Relaxed structures: I41/amd Sn(110) on R-3m NaScO2(0001)

4 cells of Sn(110) on 6 of NaScO2(0001), with [001] along [11-20]; the film is strained by −0.7% and −0.9% in the plane and +0.7% along its normal. The learned potential PET-MAD placed the film on the substrate, for up to three pairs of terminations. DFT then relaxed up to 6 Å on each side of the interface, with the rest of the substrate held and the rest of the film rigid, and the same atoms of each slab alone.

The interface (Na24O48Sc24Sn24), relaxed in r2SCAN+rVV10:
120
Lattice="-1.5775 2.7323 0 -14.1975 -8.1969 0 0 0 48" pbc="T T F"
Na -14.251 -4.588 6.918
Na -9.519 -1.856 6.918
Na -4.786 0.876 6.918
O -12.66 -5.489 8.22
O -7.928 -2.757 8.22
O -3.195 -0.024 8.22
O -14.166 -8.179 8.318
O -9.434 -5.447 8.318
O -4.701 -2.714 8.318
Sc -11.02 -6.362 9.282
Sc -6.287 -3.63 9.282
Sc -1.555 -0.897 9.282
Sc -14.213 -6.383 9.406
Sc -9.48 -3.65 9.406
Sc -4.748 -0.918 9.406
O -11.062 -4.566 10.443
O -6.33 -1.834 10.443
O -1.597 0.898 10.443
O -14.178 -4.544 10.468
O -9.445 -1.811 10.468
O -4.713 0.921 10.468
Na -12.611 -5.462 11.993
Na -11.051 -2.738 12.012
Na -7.879 -2.729 11.993
Na -6.318 -0.006 12.012
Na -3.146 0.003 11.993
Na -1.586 2.727 12.012
O -14.197 -6.375 13.58
O -11.042 -6.375 13.58
O -9.465 -3.643 13.58
O -6.31 -3.643 13.58
O -4.732 -0.911 13.58
O -1.577 -0.911 13.58
Sc -12.62 -7.286 14.69
Sc -11.043 -4.554 14.69
Sc -7.887 -4.554 14.69
Sc -6.31 -1.822 14.69
Sc -3.155 -1.822 14.69
Sc -1.577 0.911 14.69
O -12.62 -5.465 15.8
O -9.465 -5.465 15.8
O -7.888 -2.732 15.8
O -4.732 -2.732 15.8
O -3.155 0 15.8
O 0 0 15.8
Na -14.197 -6.375 17.367
Na -11.042 -6.375 17.367
Na -9.465 -3.643 17.367
Na -6.31 -3.643 17.367
Na -4.732 -0.911 17.367
Na -1.577 -0.911 17.367
O -12.62 -7.286 18.934
O -11.043 -4.554 18.934
O -7.887 -4.554 18.934
O -6.31 -1.822 18.934
O -3.155 -1.822 18.934
O -1.577 0.911 18.934
Sc -12.62 -5.465 20.044
Sc -9.465 -5.465 20.044
Sc -7.888 -2.732 20.044
Sc -4.732 -2.732 20.044
Sc -3.155 0 20.044
Sc 0 0 20.044
O -14.197 -6.375 21.154
O -11.042 -6.375 21.154
O -9.465 -3.643 21.154
O -6.31 -3.643 21.154
O -4.732 -0.911 21.154
O -1.577 -0.911 21.154
Na -12.635 -7.292 22.734
Na -11.028 -4.544 22.722
Na -9.472 -1.826 22.748
Na -6.295 -1.814 22.738
Na -1.574 0.915 22.727
Na -3.169 -1.83 22.754
O -14.189 -8.187 24.309
O -12.646 -5.473 24.263
O -9.438 -5.447 24.315
O -7.901 -2.742 24.293
O -6.284 0.013 24.344
O -3.183 -0.016 24.299
Sc -11.036 -6.365 25.337
Sc -7.877 -0.907 25.372
Sc -1.571 -0.905 25.368
Sc -14.226 -6.385 25.466
Sc -9.489 -3.656 25.491
Sc -4.753 -0.924 25.516
O -11.09 -4.576 26.419
O -1.613 0.893 26.438
O -12.586 -7.254 26.504
O -9.421 -1.8 26.539
O -6.35 -1.847 26.46
O -4.681 0.938 26.561
Na -12.593 -5.418 27.835
Na -7.828 -2.712 27.898
Na -3.072 0.04 27.912
Sn -5.088 -1.429 30.675
Sn -2.288 2.021 30.713
Sn -9.457 -2.075 30.808
Sn -12.127 -5.581 30.923
Sn -7.446 -1.05 32.728
Sn -3.13 -0.381 32.693
Sn -14.589 -5.198 32.777
Sn -10.201 -4.47 32.811
Sn -12.83 -3.95 34.912
Sn -8.483 -3.191 34.901
Sn -5.73 0.218 34.862
Sn -1.399 0.831 34.882
Sn -13.531 -6.566 36.965
Sn -10.77 -3.151 36.965
Sn -6.432 -2.468 36.965
Sn -3.672 0.948 36.965
Sn -12.143 -4.86 39.112
Sn -7.805 -4.177 39.112
Sn -5.044 -0.762 39.112
Sn -0.706 -0.079 39.112
Sn -14.315 -5.189 41.118
Sn -9.977 -4.505 41.118
Sn -7.216 -1.09 41.118
Sn -2.878 -0.407 41.118

The strained slab of I41/amd Sn(110) alone (Sn24), relaxed in r2SCAN+rVV10:
24
Lattice="-1.5775 2.7323 0 -14.1975 -8.1969 0 0 0 24" pbc="T T F"
Sn -12.185 -5.544 6.816
Sn -9.419 -2.129 6.812
Sn -5.081 -1.45 6.813
Sn -2.32 1.966 6.814
Sn -14.573 -5.179 8.801
Sn -10.227 -4.504 8.798
Sn -7.465 -1.091 8.799
Sn -3.128 -0.41 8.797
Sn -12.852 -3.926 10.936
Sn -8.516 -3.239 10.936
Sn -5.755 0.176 10.936
Sn -1.413 0.85 10.936
Sn -13.569 -6.534 13.01
Sn -10.809 -3.118 13.01
Sn -6.47 -2.435 13.01
Sn -3.71 0.98 13.01
Sn -12.181 -4.828 15.158
Sn -7.843 -4.145 15.158
Sn -5.083 -0.729 15.158
Sn -0.744 -0.046 15.158
Sn -14.354 -5.156 17.164
Sn -10.015 -4.473 17.164
Sn -7.255 -1.057 17.164
Sn -2.917 -0.374 17.164
